Relaxed point defects in Zn2AlO2N (Cmc21)

Each is one defect in a periodic cell, named by the atoms that it adds and removes. Nearby atoms may have rearranged, and its site needn't be the most stable one. Unless it was free, the lattice is the bulk crystal's, which may come from another functional.

N in place of one Al atom (Al11N13O24Zn24, charge -2), loosely relaxed in r2SCAN:
72
Lattice="-9.4628 0 0 -4.7314 8.2959 0 0 0 -10.3382" pbc="T T T"
Zn -1.437 1.027 -10.236
O -7.972 4.624 -9.898
O -10.95 4.737 -9.94
O -6.202 1.824 -9.762
O -3.256 1.814 -9.829
O -6.173 7.344 -9.813
O -12.76 7.367 -9.743
N -4.722 4.738 -9.613
N -9.45 7.531 -9.607
Zn -8.105 1.095 -9.404
N -9.652 2.334 -9.355
N -10.252 2.679 -8.124
Zn -7.934 4.468 -7.876
Zn -11.074 4.605 -7.878
Al -4.722 4.606 -7.776
Al -9.422 7.408 -7.766
Zn -6.105 1.793 -7.673
Zn -2.994 1.773 -7.735
Zn -6.237 7.175 -7.749
Zn -12.693 7.258 -7.662
O -7.765 0.844 -7.307
N -9.47 3.502 -7.227
O -6.189 3.732 -7.227
O -3.284 3.727 -7.189
O -8.05 6.354 -7.241
O -10.883 6.461 -7.223
O -1.775 0.532 -6.975
N -4.627 0.786 -7.017
N -4.719 6.239 -6.986
Zn -7.997 0.968 -5.35
Al -9.491 3.532 -5.332
Al -4.695 0.863 -5.193
Zn -1.495 0.881 -5.174
Zn -6.24 3.681 -5.181
Zn -3.225 3.681 -5.173
Al -4.726 6.358 -5.158
Zn -10.949 6.486 -5.185
Zn -7.924 6.468 -5.215
O -6.192 1.747 -4.654
O -10.906 4.506 -4.714
O -8.042 4.475 -4.745
O -12.72 7.281 -4.651
O -3.271 1.778 -4.559
N -9.48 1.917 -4.475
O -6.187 7.207 -4.536
N -9.427 7.466 -4.454
N -4.73 4.673 -4.427
Zn -7.955 4.543 -2.669
Zn -6.286 1.755 -2.579
Zn -3.209 1.776 -2.556
Al -9.44 1.862 -2.629
Zn -10.969 4.566 -2.646
Al -4.72 4.636 -2.6
Zn -12.693 7.385 -2.585
Al -9.45 7.42 -2.622
Zn -6.216 7.327 -2.533
O -8.003 0.978 -2.123
O -6.198 3.74 -2.063
O -3.247 3.736 -2.056
O -10.92 6.514 -2.094
O -7.997 6.489 -2.068
O -1.433 0.986 -1.972
N -9.464 3.56 -1.895
N -4.74 0.795 -1.845
N -4.697 6.312 -1.843
Al -9.488 3.828 -0.093
Al -4.743 0.919 -0.002
Zn -6.221 3.724 -0.027
Zn -3.201 3.752 -0.011
Al -4.709 6.433 -0.01
Zn -7.934 6.577 -0.023
Zn -11.019 6.674 -0.047

N in place of one Al atom (Al11N13O24Zn24, charge +3, atomic moments summing to 0.8 μB), loosely relaxed in r2SCAN:
72
Lattice="-9.4628 0 0 -4.7314 8.2959 0 0 0 -10.3382" pbc="T T T"
Zn -7.795 0.889 -10.317
Zn -1.532 0.966 -10.303
O -6.182 1.828 -9.784
O -3.256 1.822 -9.807
O -10.946 4.6 -9.79
O -7.975 4.578 -9.804
O -12.755 7.354 -9.754
O -6.196 7.356 -9.796
N -4.723 4.752 -9.597
N -9.464 7.512 -9.607
N -9.65 2.176 -9.262
N -9.899 2.309 -7.994
Zn -6.157 1.83 -7.754
Zn -3.282 1.873 -7.819
Zn -7.913 4.493 -7.82
Zn -11.136 4.691 -7.821
Al -4.731 4.656 -7.768
Zn -6.266 7.118 -7.84
Al -9.457 7.369 -7.782
Zn -12.696 7.356 -7.698
O -1.231 1.394 -7.416
N -9.537 3.351 -7.248
O -6.193 3.735 -7.216
O -3.264 3.744 -7.206
O -8.011 6.42 -7.243
O -10.905 6.478 -7.178
O -7.641 0.855 -7.117
N -4.648 0.771 -7.009
N -4.734 6.345 -7.014
Zn -7.905 0.927 -5.197
Al -9.496 3.514 -5.229
Zn -6.231 3.702 -5.151
Zn -7.972 6.442 -5.173
Al -4.737 6.406 -5.168
Al -4.722 0.852 -5.142
Zn -3.249 3.71 -5.135
Zn -10.987 6.467 -5.124
Zn -1.506 0.919 -4.992
O -8.051 4.466 -4.776
O -10.911 4.472 -4.723
O -6.176 1.775 -4.613
O -3.236 1.756 -4.637
O -12.733 7.292 -4.603
O -6.228 7.298 -4.65
N -9.459 7.456 -4.451
N -9.417 1.888 -4.424
N -4.744 4.721 -4.448
Al -9.439 1.85 -2.565
Zn -6.23 1.79 -2.583
Zn -3.22 1.789 -2.562
Zn -10.968 4.54 -2.622
Zn -7.961 4.527 -2.638
Al -4.737 4.646 -2.613
Zn -12.685 7.306 -2.581
Zn -6.251 7.302 -2.57
Al -9.46 7.389 -2.612
O -6.211 3.736 -2.063
O -3.258 3.734 -2.071
O -10.926 6.475 -2.051
O -8.001 6.46 -2.068
O -1.444 0.971 -1.972
N -4.728 0.779 -1.863
O -7.995 0.97 -1.94
N -4.736 6.326 -1.853
N -9.466 3.532 -1.823
Zn -3.244 3.771 -0.058
Zn -7.963 6.531 -0.052
Al -4.717 0.89 -0.037
Al -9.462 3.796 -0.025
Zn -6.205 3.771 -0.05
Al -4.729 6.423 -0.027
Zn -10.979 6.549 -0.032

N in place of one Al atom (Al11N13O24Zn24, charge +1, atomic moments summing to 0.8 μB), loosely relaxed in r2SCAN:
72
Lattice="-9.4628 0 0 -4.7314 8.2959 0 0 0 -10.3382" pbc="T T T"
Zn -1.536 0.997 -10.292
Zn -7.981 1.013 -10.132
O -6.203 1.818 -9.798
O -3.283 1.83 -9.833
O -10.974 4.619 -9.815
O -8.005 4.571 -9.805
O -12.765 7.359 -9.783
O -6.202 7.366 -9.799
N -4.754 4.762 -9.604
N -9.462 7.511 -9.607
N -9.586 2.121 -9.322
N -9.745 2.181 -7.948
Zn -3.228 1.873 -7.814
Zn -7.923 4.461 -7.803
Zn -11.059 4.629 -7.805
Al -4.745 4.662 -7.77
Zn -6.227 7.23 -7.813
Al -9.419 7.387 -7.772
Zn -6.136 1.757 -7.722
Zn -12.671 7.357 -7.703
O -1.265 1.33 -7.424
O -7.708 0.859 -7.162
N -9.558 3.362 -7.241
O -6.189 3.725 -7.216
O -3.273 3.769 -7.217
O -7.972 6.41 -7.248
O -10.86 6.461 -7.191
N -4.57 0.768 -7.016
N -4.727 6.345 -7.016
Zn -7.912 0.935 -5.259
Al -9.48 3.505 -5.26
Al -4.682 0.85 -5.177
Zn -6.226 3.681 -5.171
Zn -3.245 3.716 -5.162
Zn -7.957 6.445 -5.184
Al -4.725 6.407 -5.175
Zn -10.97 6.487 -5.153
Zn -1.476 0.947 -5.109
O -8.043 4.468 -4.754
O -10.898 4.478 -4.726
O -6.21 7.317 -4.652
O -6.143 1.761 -4.61
O -3.213 1.768 -4.622
O -12.722 7.283 -4.586
N -9.409 1.895 -4.418
N -4.747 4.72 -4.448
N -9.438 7.458 -4.444
Al -9.447 1.849 -2.568
Zn -6.262 1.769 -2.575
Zn -3.229 1.785 -2.571
Zn -10.975 4.542 -2.634
Zn -7.982 4.518 -2.632
Al -4.749 4.645 -2.614
Zn -12.701 7.349 -2.556
Zn -6.265 7.318 -2.579
Al -9.468 7.389 -2.612
O -6.222 3.736 -2.059
O -3.271 3.74 -2.068
O -10.938 6.481 -2.057
O -8.009 6.458 -2.058
O -1.458 0.972 -1.975
N -4.737 0.777 -1.863
O -8.015 0.986 -1.895
N -4.754 6.327 -1.859
N -9.487 3.532 -1.816
Al -4.749 0.891 -0.031
Zn -6.235 3.749 -0.025
Al -9.501 3.759 0.001
Zn -3.264 3.777 -0.039
Al -4.74 6.435 -0.028
Zn -7.967 6.522 -0.026
Zn -11.002 6.578 -0.019

N in place of one Al atom (Al11N13O24Zn24, charge -1, atomic moments summing to 0.7 μB), loosely relaxed in r2SCAN:
72
Lattice="-9.4628 0 0 -4.7314 8.2959 0 0 0 -10.3382" pbc="T T T"
Zn -1.477 1.04 -10.277
O -7.974 4.618 -9.891
O -10.95 4.696 -9.883
O -6.202 1.833 -9.758
O -3.269 1.825 -9.826
O -6.174 7.374 -9.823
O -12.77 7.393 -9.734
N -4.73 4.753 -9.613
N -9.46 7.531 -9.605
Zn -8.05 1.089 -9.383
N -9.619 2.275 -9.363
N -10.199 2.629 -8.131
Zn -7.911 4.459 -7.872
Zn -11.085 4.631 -7.836
Al -4.723 4.607 -7.778
Zn -6.228 7.192 -7.752
Al -9.416 7.397 -7.766
Zn -6.083 1.794 -7.662
Zn -3.032 1.761 -7.74
Zn -12.687 7.263 -7.635
O -7.758 0.857 -7.308
N -9.477 3.467 -7.258
O -8.04 6.341 -7.255
O -6.184 3.724 -7.215
O -3.27 3.722 -7.21
O -10.88 6.472 -7.201
O -1.728 0.582 -7.026
N -4.621 0.77 -7.009
N -4.719 6.242 -6.991
Zn -7.986 0.959 -5.342
Al -9.504 3.539 -5.329
Al -4.694 0.856 -5.184
Zn -1.493 0.882 -5.199
Zn -6.234 3.685 -5.165
Zn -3.233 3.68 -5.176
Al -4.728 6.363 -5.162
Zn -10.954 6.496 -5.161
Zn -7.931 6.472 -5.229
O -8.049 4.472 -4.762
O -6.193 1.746 -4.655
O -10.912 4.508 -4.722
O -3.263 1.775 -4.565
O -6.193 7.215 -4.553
O -12.724 7.288 -4.645
N -9.473 1.92 -4.489
N -4.725 4.68 -4.429
N -9.425 7.463 -4.443
Zn -7.96 4.548 -2.677
Zn -6.288 1.752 -2.578
Zn -3.217 1.78 -2.559
Al -9.443 1.863 -2.639
Zn -10.979 4.568 -2.648
Al -4.725 4.638 -2.601
Zn -12.697 7.391 -2.578
Al -9.454 7.41 -2.611
Zn -6.222 7.323 -2.548
O -8.011 0.985 -2.106
O -6.208 3.743 -2.069
O -3.252 3.739 -2.053
O -10.929 6.507 -2.069
O -7.996 6.484 -2.057
O -1.439 0.986 -1.985
N -9.472 3.562 -1.899
N -4.741 0.794 -1.848
N -4.703 6.317 -1.846
Al -9.481 3.815 -0.094
Al -4.751 0.918 -0.007
Zn -6.221 3.736 -0.039
Zn -3.22 3.76 -0.017
Al -4.715 6.448 -0.014
Zn -11.025 6.65 -0.027
Zn -7.94 6.578 -0.018

Zn in place of one O atom (Al12N12O23Zn25, charge +2), relaxed in r2SCAN:
72
Lattice="-9.4628 0 0 -4.7314 8.2959 0 0 0 -10.3382" pbc="T T T"
Zn -1.521 0.948 -10.31
Al -9.464 3.649 -10.336
O -6.171 1.83 -10.029
O -3.296 1.778 -9.789
O -10.935 4.538 -9.775
O -8.005 4.564 -9.786
O -12.735 7.299 -9.846
O -6.211 7.306 -9.792
N -9.442 1.94 -9.603
N -4.736 4.712 -9.601
N -9.477 7.517 -9.642
Zn -5.739 2.238 -8.23
Zn -12.719 7.288 -7.85
Al -9.514 1.896 -7.785
Zn -10.967 4.542 -7.751
Zn -7.969 4.599 -7.762
Al -4.695 4.725 -7.764
Zn -6.264 7.309 -7.767
Al -9.497 7.41 -7.819
Zn -3.192 1.79 -7.749
O -1.479 0.968 -7.21
O -3.273 3.73 -7.232
O -6.176 3.824 -7.23
O -10.956 6.499 -7.237
O -8.03 6.548 -7.224
N -4.896 0.851 -7.072
N -9.436 3.545 -7.018
N -4.726 6.383 -7.018
Zn -7.038 0.935 -6.751
Al -4.738 0.879 -5.183
Zn -1.537 0.941 -5.168
Al -9.477 3.64 -5.178
Zn -6.27 3.734 -5.174
Zn -3.225 3.747 -5.182
Al -4.752 6.397 -5.179
Zn -10.98 6.462 -5.181
Zn -7.954 6.481 -5.179
O -6.286 1.737 -4.736
O -3.292 1.793 -4.693
Zn -8.094 0.856 -4.559
O -10.94 4.548 -4.645
O -8.012 4.54 -4.641
O -12.734 7.235 -4.552
O -6.207 7.315 -4.632
N -4.751 4.706 -4.471
N -9.476 7.484 -4.5
N -9.577 1.995 -4.371
Al -9.465 7.387 -2.66
Zn -3.215 1.809 -2.639
Zn -10.99 4.55 -2.594
Zn -7.997 4.563 -2.607
Al -4.747 4.631 -2.639
Zn -6.268 7.324 -2.582
Zn -6.252 1.809 -2.514
Al -9.547 1.908 -2.527
Zn -12.693 7.229 -2.484
O -8.034 0.957 -2.115
O -6.229 3.739 -2.106
O -3.284 3.731 -2.061
O -10.918 6.493 -2.055
O -8.015 6.493 -2.064
N -4.719 0.785 -1.959
O -1.511 0.964 -1.995
N -4.789 6.293 -1.855
N -9.486 3.583 -1.824
Al -4.697 0.85 -0.138
Zn -6.269 3.857 -0.117
Zn -7.952 0.944 -0.016
Zn -3.221 3.736 -0.022
Al -4.761 6.393 -0.03
Zn -10.949 6.465 -0.021
Zn -7.971 6.504 -0.025

Zn in place of one O atom (Al12N12O23Zn25, charge +4), loosely relaxed in r2SCAN:
72
Lattice="-9.4628 0 0 -4.7314 8.2959 0 0 0 -10.3382" pbc="T T T"
Zn -3.266 3.743 -10.325
O -12.71 7.335 -10.009
O -6.188 1.845 -9.859
O -3.29 1.802 -9.761
O -10.937 4.541 -9.824
O -8.001 4.585 -9.801
O -6.205 7.347 -9.842
N -9.435 7.522 -9.763
N -9.462 1.949 -9.615
N -4.738 4.792 -9.621
Zn -12.759 6.984 -8.133
Al -9.422 7.374 -7.972
Al -9.851 2.047 -7.881
Zn -6.055 2.015 -7.927
Zn -3.349 1.783 -7.758
Zn -11.051 4.547 -7.772
Zn -8.008 4.582 -7.795
Al -4.78 4.683 -7.794
Zn -6.277 7.32 -7.829
O -10.956 6.507 -7.497
O -8.023 6.53 -7.272
O -1.606 0.972 -7.228
O -3.342 3.713 -7.244
O -6.246 3.794 -7.226
N -4.731 6.402 -7.076
N -4.972 0.712 -7.006
N -9.509 3.578 -7.03
Zn -11.133 7.773 -6.059
Zn -1.489 0.956 -5.185
Al -9.475 3.635 -5.19
Zn -3.267 3.742 -5.205
Zn -6.266 3.861 -5.176
Zn -8.002 6.535 -5.24
Al -4.727 6.479 -5.238
Al -4.694 0.988 -5.129
O -12.639 7.392 -4.762
O -3.222 1.809 -4.679
O -8.048 4.601 -4.682
O -6.225 7.336 -4.707
Zn -7.883 1.098 -4.643
O -6.149 1.908 -4.616
O -10.974 4.38 -4.546
N -4.708 4.804 -4.497
N -9.567 7.535 -4.51
N -9.498 1.971 -4.429
Zn -11.002 6.212 -4.277
Al -4.751 4.697 -2.663
Zn -6.264 7.372 -2.67
Zn -3.199 1.845 -2.623
Al -9.498 1.91 -2.575
Zn -7.986 4.612 -2.642
Al -9.427 7.495 -2.613
Zn -6.204 1.936 -2.507
Zn -11.029 4.378 -2.423
Zn -12.707 7.396 -2.363
O -10.922 6.503 -2.182
O -7.974 1.035 -2.099
O -6.227 3.839 -2.078
O -8 6.549 -2.136
O -1.486 1.004 -2.047
O -3.341 3.753 -2.033
N -4.722 0.871 -1.922
N -4.778 6.373 -1.937
N -9.417 3.573 -1.838
Al -4.717 0.923 -0.1
Zn -6.252 3.833 -0.062
Al -4.788 6.429 -0.116
Zn -10.913 6.452 -0.076
Zn -7.919 6.501 -0.101
Zn -7.935 1.019 -0.015
Zn -1.545 0.965 -0.041
Al -9.438 3.667 -0.019

Zn in place of one O atom (Al12N12O23Zn25, charge -2), loosely relaxed in r2SCAN:
72
Lattice="-9.4628 0 0 -4.7314 8.2959 0 0 0 -10.3382" pbc="T T T"
O -6.06 1.866 -10.086
O -12.707 7.144 -10.079
O -3.226 1.762 -9.8
O -10.943 4.536 -9.824
O -8.022 4.57 -9.795
O -6.182 7.294 -9.803
Zn -7.816 0.878 -9.56
N -9.495 1.977 -9.593
N -4.737 4.698 -9.621
N -9.437 7.503 -9.636
Zn -6.014 2.162 -8.077
Zn -12.678 7.129 -7.978
Zn -3.22 1.77 -7.756
Zn -11.011 4.549 -7.799
Al -4.714 4.697 -7.783
Al -9.496 7.437 -7.797
Al -9.478 1.979 -7.746
Zn -7.975 4.564 -7.736
Zn -6.198 7.332 -7.748
O -7.994 6.564 -7.253
O -1.46 0.999 -7.218
O -3.29 3.715 -7.248
O -6.177 3.927 -7.179
O -10.846 6.405 -7.218
Zn -7.473 0.826 -7.072
N -4.817 0.853 -7.052
N -9.529 3.634 -6.993
N -4.712 6.323 -7.017
Al -4.797 0.913 -5.184
Zn -1.488 0.969 -5.181
Al -9.519 3.678 -5.162
Zn -6.281 3.683 -5.183
Zn -3.237 3.743 -5.191
Al -4.723 6.408 -5.181
Zn -7.976 6.494 -5.22
Zn -11.074 6.58 -5.198
Zn -8.04 1.023 -4.927
O -3.273 1.783 -4.699
O -6.219 7.32 -4.678
O -10.977 4.608 -4.634
O -8.038 4.567 -4.63
N -4.76 4.706 -4.479
N -9.478 7.496 -4.505
O -6.129 1.848 -4.445
O -12.785 7.239 -4.448
N -9.602 2.052 -4.33
Zn -3.197 1.796 -2.663
Al -4.767 4.623 -2.66
Al -9.456 7.394 -2.676
Zn -7.985 4.544 -2.605
Zn -10.995 4.558 -2.609
Zn -6.274 7.331 -2.645
Al -9.473 1.889 -2.524
Zn -6.256 1.748 -2.433
Zn -12.726 7.333 -2.436
O -8.019 0.97 -2.103
O -6.23 3.746 -2.082
O -3.296 3.726 -2.073
O -10.9 6.496 -2.085
O -8.012 6.482 -2.08
O -1.479 0.953 -2.022
N -4.645 0.752 -1.919
N -4.838 6.278 -1.906
N -9.494 3.589 -1.827
Al -4.648 0.854 -0.107
Zn -6.279 3.796 -0.082
Al -4.773 6.347 -0.095
Zn -10.903 6.473 -0.065
Zn -1.457 0.934 -0.01
Al -9.466 3.634 -0.009
Zn -3.231 3.705 -0.025
Zn -7.939 6.497 -0.025

Zn in place of one O atom (Al12N12O23Zn25, charge +3, atomic moments summing to 0.6 μB), relaxed in r2SCAN:
72
Lattice="-9.4628 0 0 -4.7314 8.2959 0 0 0 -10.3382" pbc="T T T"
O -6.183 1.829 -9.949
O -12.721 7.317 -9.926
O -3.288 1.796 -9.776
O -10.928 4.553 -9.765
O -7.996 4.565 -9.79
O -6.199 7.325 -9.818
N -9.448 1.943 -9.619
N -4.728 4.753 -9.619
N -9.462 7.512 -9.641
Zn -5.979 2.111 -8.071
Zn -12.761 7.09 -8.02
Zn -3.28 1.823 -7.766
Al -9.705 1.988 -7.841
Zn -11.009 4.574 -7.751
Zn -7.983 4.585 -7.776
Al -4.737 4.69 -7.788
Zn -6.274 7.314 -7.803
Al -9.45 7.381 -7.832
O -1.554 0.973 -7.226
O -3.295 3.743 -7.229
O -6.208 3.81 -7.226
O -8.011 6.522 -7.226
O -10.968 6.561 -7.21
N -4.892 0.799 -7.03
N -9.475 3.571 -7.022
N -4.743 6.378 -7.038
Zn -6.86 0.393 -6.559
Zn -1.535 0.948 -5.178
Al -9.476 3.65 -5.178
Zn -6.26 3.739 -5.171
Zn -3.227 3.754 -5.178
Al -4.728 6.428 -5.193
Zn -7.924 6.474 -5.18
Al -4.686 0.889 -5.128
Zn -10.919 6.422 -5.097
O -6.238 1.74 -4.705
O -3.262 1.816 -4.663
O -6.19 7.331 -4.66
O -10.941 4.542 -4.633
O -8.008 4.537 -4.643
O -12.687 7.311 -4.637
Zn -8.044 0.959 -4.503
N -4.742 4.734 -4.486
N -9.435 7.488 -4.475
N -9.583 2.005 -4.388
Al -4.745 4.65 -2.651
Zn -3.221 1.832 -2.604
Zn -10.997 4.552 -2.578
Zn -7.988 4.571 -2.602
Zn -6.272 7.341 -2.616
Al -9.446 7.402 -2.632
Zn -6.223 1.839 -2.494
Al -9.556 1.923 -2.537
Zn -12.673 7.256 -2.503
O -8.025 0.984 -2.141
O -6.22 3.759 -2.094
O -3.288 3.753 -2.054
O -10.913 6.502 -2.072
O -7.999 6.499 -2.062
O -1.512 0.974 -2.013
N -4.719 0.797 -1.919
N -4.777 6.326 -1.907
N -9.485 3.592 -1.828
Al -4.702 0.872 -0.095
Zn -7.948 0.974 -0.051
Zn -6.249 3.835 -0.09
Al -4.769 6.408 -0.088
Zn -10.922 6.465 -0.054
Zn -1.539 0.953 -0.008
Al -9.457 3.67 -0.008
Zn -3.226 3.752 -0.021
Zn -7.951 6.505 -0.038

Zn in place of one O atom (Al12N12O23Zn25, charge -1, atomic moments summing to 0.6 μB), loosely relaxed in r2SCAN:
72
Lattice="-9.4628 0 0 -4.7314 8.2959 0 0 0 -10.3382" pbc="T T T"
O -6.065 1.887 -10.072
O -12.709 7.165 -10.03
O -3.236 1.772 -9.793
O -10.937 4.546 -9.803
O -8.017 4.572 -9.788
O -6.187 7.296 -9.803
Zn -7.821 0.897 -9.608
N -9.499 1.975 -9.587
N -4.736 4.71 -9.612
N -9.447 7.516 -9.628
Zn -5.96 2.124 -8.102
Zn -12.676 7.09 -8.001
Zn -3.225 1.773 -7.752
Zn -10.997 4.541 -7.778
Al -4.722 4.687 -7.775
Zn -6.218 7.323 -7.758
Al -9.497 7.428 -7.793
Al -9.508 1.947 -7.748
Zn -7.977 4.573 -7.744
O -1.478 0.984 -7.211
O -3.286 3.72 -7.241
O -6.188 3.862 -7.206
O -10.887 6.429 -7.224
O -8.003 6.55 -7.246
Zn -7.443 0.798 -7.076
N -4.834 0.846 -7.047
N -9.501 3.605 -7
N -4.713 6.336 -7.028
Al -4.796 0.916 -5.177
Zn -1.494 0.972 -5.163
Al -9.508 3.668 -5.164
Zn -6.28 3.689 -5.171
Zn -3.235 3.741 -5.182
Al -4.72 6.419 -5.184
Zn -7.976 6.501 -5.206
Zn -11.061 6.565 -5.175
Zn -8.031 1.002 -4.925
O -3.277 1.788 -4.695
O -6.216 7.32 -4.68
O -10.968 4.6 -4.646
O -8.03 4.567 -4.642
O -6.141 1.851 -4.46
N -4.761 4.715 -4.492
O -12.775 7.244 -4.457
N -9.479 7.501 -4.501
N -9.584 2.044 -4.334
Zn -3.197 1.802 -2.658
Al -4.762 4.628 -2.668
Al -9.459 7.394 -2.671
Zn -7.985 4.548 -2.61
Zn -10.991 4.555 -2.614
Zn -6.272 7.33 -2.64
Al -9.476 1.888 -2.522
Zn -6.26 1.758 -2.44
Zn -12.722 7.338 -2.44
O -8.018 0.973 -2.093
O -3.293 3.734 -2.07
O -6.229 3.756 -2.086
O -10.907 6.493 -2.083
O -8.011 6.486 -2.073
O -1.484 0.954 -2.02
N -4.653 0.76 -1.925
N -4.825 6.283 -1.905
N -9.489 3.591 -1.827
Al -4.653 0.862 -0.115
Zn -6.273 3.823 -0.095
Al -4.772 6.358 -0.094
Zn -10.9 6.477 -0.074
Zn -1.469 0.938 -0.016
Al -9.465 3.64 -0.008
Zn -3.227 3.72 -0.024
Zn -7.952 6.507 -0.029

Zn in place of one N atom (Al12N11O24Zn25, charge +1), loosely relaxed in r2SCAN:
72
Lattice="-9.4628 0 0 -4.7314 8.2959 0 0 0 -10.3382" pbc="T T T"
Zn -1.558 0.927 -10.213
O -10.784 4.514 -9.916
O -7.887 4.718 -9.91
O -12.736 7.475 -9.863
O -6.208 1.827 -9.8
O -3.335 1.811 -9.848
O -6.189 7.274 -9.807
N -4.635 4.757 -9.626
N -9.495 7.515 -9.626
Zn -9.532 2.216 -8.96
Zn -7.945 4.527 -7.867
Zn -3.191 1.729 -7.801
Zn -6.273 1.779 -7.77
Zn -10.988 4.527 -7.837
Al -4.702 4.633 -7.8
Zn -12.717 7.32 -7.817
Zn -6.253 7.29 -7.767
Al -9.479 7.405 -7.799
O -6.198 3.736 -7.274
O -8.041 6.44 -7.254
O -10.943 6.456 -7.286
O -3.245 3.694 -7.249
O -8.012 0.904 -7.093
N -9.472 3.418 -7.144
N -4.757 0.792 -7.04
N -4.73 6.308 -7.028
O -1.647 0.781 -6.843
Al -9.576 1.613 -6.639
Zn -6.2 3.743 -5.253
Zn -10.965 6.508 -5.258
Al -4.742 0.887 -5.209
Al -9.455 3.733 -5.248
Zn -3.235 3.707 -5.221
Al -4.729 6.366 -5.192
Zn -7.966 6.511 -5.233
Zn -7.769 0.838 -4.977
Zn -1.762 0.782 -4.837
N -9.488 1.907 -4.702
O -10.933 4.561 -4.745
O -7.974 4.552 -4.75
O -6.171 1.83 -4.627
O -12.721 7.25 -4.61
O -3.346 1.82 -4.544
N -4.712 4.695 -4.454
O -6.202 7.192 -4.542
N -9.475 7.495 -4.475
Al -9.476 1.903 -2.755
Zn -11.01 4.606 -2.693
Zn -7.855 4.637 -2.718
Zn -6.21 1.854 -2.585
Al -4.702 4.654 -2.621
Zn -12.678 7.305 -2.572
Al -9.476 7.423 -2.635
Zn -3.259 1.82 -2.497
Zn -6.23 7.307 -2.502
O -8.016 1.004 -2.208
O -1.44 1.016 -2.091
N -9.425 3.623 -2.12
O -6.178 3.772 -2.069
O -3.234 3.761 -2.065
O -10.925 6.505 -2.065
O -8.008 6.531 -2.085
N -4.772 0.79 -1.862
N -4.707 6.322 -1.854
Al -9.251 3.871 -0.33
Zn -7.981 1.187 -0.159
Al -4.783 0.891 -0.029
Zn -3.155 3.738 -0.024
Zn -6.166 3.77 -0.016
Al -4.694 6.439 -0.026
Zn -11.001 6.545 -0.024
Zn -7.952 6.627 -0.032

Zn in place of one N atom (Al12N11O24Zn25, charge +3), loosely relaxed in r2SCAN:
72
Lattice="-9.4628 0 0 -4.7314 8.2959 0 0 0 -10.3382" pbc="T T T"
O -10.902 4.542 -9.869
O -8.008 4.565 -9.885
O -6.266 1.791 -9.813
O -3.225 1.786 -9.82
O -12.755 7.399 -9.808
O -6.175 7.385 -9.821
N -4.723 4.749 -9.616
N -9.466 7.499 -9.623
Zn -9.665 2.309 -8.895
Zn -3.221 1.772 -7.753
Zn -7.916 4.545 -7.813
Zn -11.013 4.571 -7.78
Al -4.729 4.634 -7.788
Zn -12.683 7.293 -7.753
Zn -6.236 7.291 -7.769
Al -9.456 7.396 -7.793
Zn -6.236 1.772 -7.749
O -6.204 3.716 -7.251
O -3.252 3.714 -7.254
O -8.001 6.453 -7.264
O -1.436 0.939 -7.21
N -9.462 3.423 -7.175
O -10.912 6.464 -7.242
O -7.925 0.887 -7.074
N -4.722 0.777 -7.034
N -4.73 6.312 -7.029
Al -9.416 1.643 -6.582
Al -4.723 0.879 -5.201
Al -9.461 3.737 -5.248
Zn -6.202 3.735 -5.225
Zn -3.255 3.737 -5.224
Al -4.726 6.37 -5.194
Zn -10.949 6.508 -5.21
Zn -7.969 6.508 -5.235
Zn -7.696 0.8 -4.922
Zn -1.715 0.83 -4.93
N -9.445 1.895 -4.698
O -10.937 4.548 -4.745
O -7.984 4.551 -4.747
O -6.135 1.829 -4.592
O -3.297 1.82 -4.613
O -12.718 7.235 -4.578
O -6.202 7.256 -4.621
N -9.453 7.495 -4.452
N -4.728 4.708 -4.443
Al -9.458 1.888 -2.759
Zn -11.052 4.608 -2.718
Zn -7.87 4.608 -2.721
Zn -3.286 1.842 -2.571
Al -4.73 4.653 -2.612
Zn -6.242 7.278 -2.579
Al -9.461 7.415 -2.612
Zn -6.202 1.838 -2.545
Zn -12.68 7.29 -2.542
O -1.452 1.008 -2.169
O -8.024 1.01 -2.122
N -9.462 3.603 -2.113
O -3.256 3.758 -2.055
O -7.999 6.496 -2.054
O -6.204 3.762 -2.049
O -10.918 6.493 -2.046
N -4.736 0.793 -1.843
N -4.736 6.328 -1.849
Al -9.449 4.016 -0.38
Zn -1.555 0.937 -0.164
Zn -7.99 0.991 -0.087
Al -4.749 0.89 -0.013
Zn -6.209 3.748 -0.022
Zn -3.248 3.743 -0.029
Al -4.731 6.426 -0.023
Zn -11.008 6.587 -0.016
Zn -7.926 6.585 -0.021
